Relaxed structures: R-3m TlErS2(0001) on R-3m NaLuS2(0001)

2 cells of TlErS2(0001) on 2 of NaLuS2(0001), with [11-20] along [11-20]; the film is strained by −2.0% and −2.0% in the plane and +1.7% along its normal. The learned potential PET-MAD placed the film on the substrate, for up to three pairs of terminations. DFT then relaxed up to 6 Å on each side of the interface, with the rest of the substrate held and the rest of the film rigid, and the same atoms of each slab alone.

The interface (6 Er, 6 Lu, 6 Na, 24 S and 6 Tl atoms), relaxed in r2SCAN+rVV10:
48
Lattice="-1.9324 3.347 0 -5.7972 -3.347 0 0 0 56" pbc="T T F"
Na -3.891 -0.014 7.121
S -5.805 -1.118 8.531
S -1.93 -1.113 8.49
Lu -3.889 -2.242 10.017
Lu -1.919 1.123 9.988
S -3.853 0.009 11.485
S -0.014 -0.007 11.491
Na -5.797 -1.116 13.267
Na -1.932 -1.116 13.267
S -3.865 -2.231 15.058
S -1.932 1.116 15.058
Lu -3.865 0 16.536
Lu 0 0 16.536
S -5.797 -1.116 18.014
S -1.932 -1.116 18.014
Na -3.865 -2.231 19.805
Na -1.932 1.116 19.805
S -5.777 -3.333 21.617
S -3.881 -0.007 21.583
Lu -1.933 -1.114 23.04
Lu -5.791 -1.11 23.11
S -1.969 1.097 24.507
S -3.823 -2.204 24.584
Na -3.888 -0.007 26.633
Tl -0.019 -0.006 26.635
S -2.017 -1.157 28.667
S -5.796 -1.108 28.75
Er -1.977 1.097 30.182
Er -3.904 -2.247 30.267
S -0.064 -0.029 31.711
S -3.883 -0.003 31.751
Tl -5.837 -1.131 34.011
Tl -1.972 -1.131 34.011
S -3.909 -2.25 36.299
S -1.976 1.097 36.299
Er -3.908 -0.017 37.811
Er -0.043 -0.017 37.811
S -5.841 -1.133 39.327
S -1.976 -1.133 39.327
Tl -3.905 -2.246 41.604
Tl -1.972 1.101 41.604
S -3.886 0.002 43.876
S -0.072 -0.027 43.863
Er -5.83 -1.121 45.393
Er -1.992 -1.136 45.449
S -3.927 -2.251 46.942
S -1.955 1.117 46.994
Tl -5.754 -3.307 48.871

The strained slab of R-3m TlErS2(0001) alone (6 Er, 12 S and 6 Tl atoms), relaxed in r2SCAN+rVV10:
24
Lattice="-1.9324 3.347 0 -5.7972 -3.347 0 0 0 35.84" pbc="T T F"
Tl -0.121 -0.062 6.958
S -5.852 -1.14 8.819
S -1.96 -1.124 8.867
Er -3.889 -2.238 10.337
Er -1.98 1.095 10.369
S -3.923 -0.026 11.856
S -0.018 -0.003 11.869
Tl -5.834 -1.129 14.12
Tl -1.969 -1.129 14.12
S -3.906 -2.248 16.409
S -1.973 1.099 16.409
Er -3.905 -0.016 17.921
Er -0.04 -0.016 17.921
S -5.838 -1.131 19.437
S -1.973 -1.131 19.437
Tl -3.902 -2.245 21.714
Tl -1.97 1.102 21.714
S -3.884 0.003 23.986
S -0.069 -0.026 23.973
Er -5.827 -1.12 25.503
Er -1.989 -1.135 25.558
S -3.924 -2.25 27.052
S -1.952 1.119 27.104
Tl -5.751 -3.305 28.981
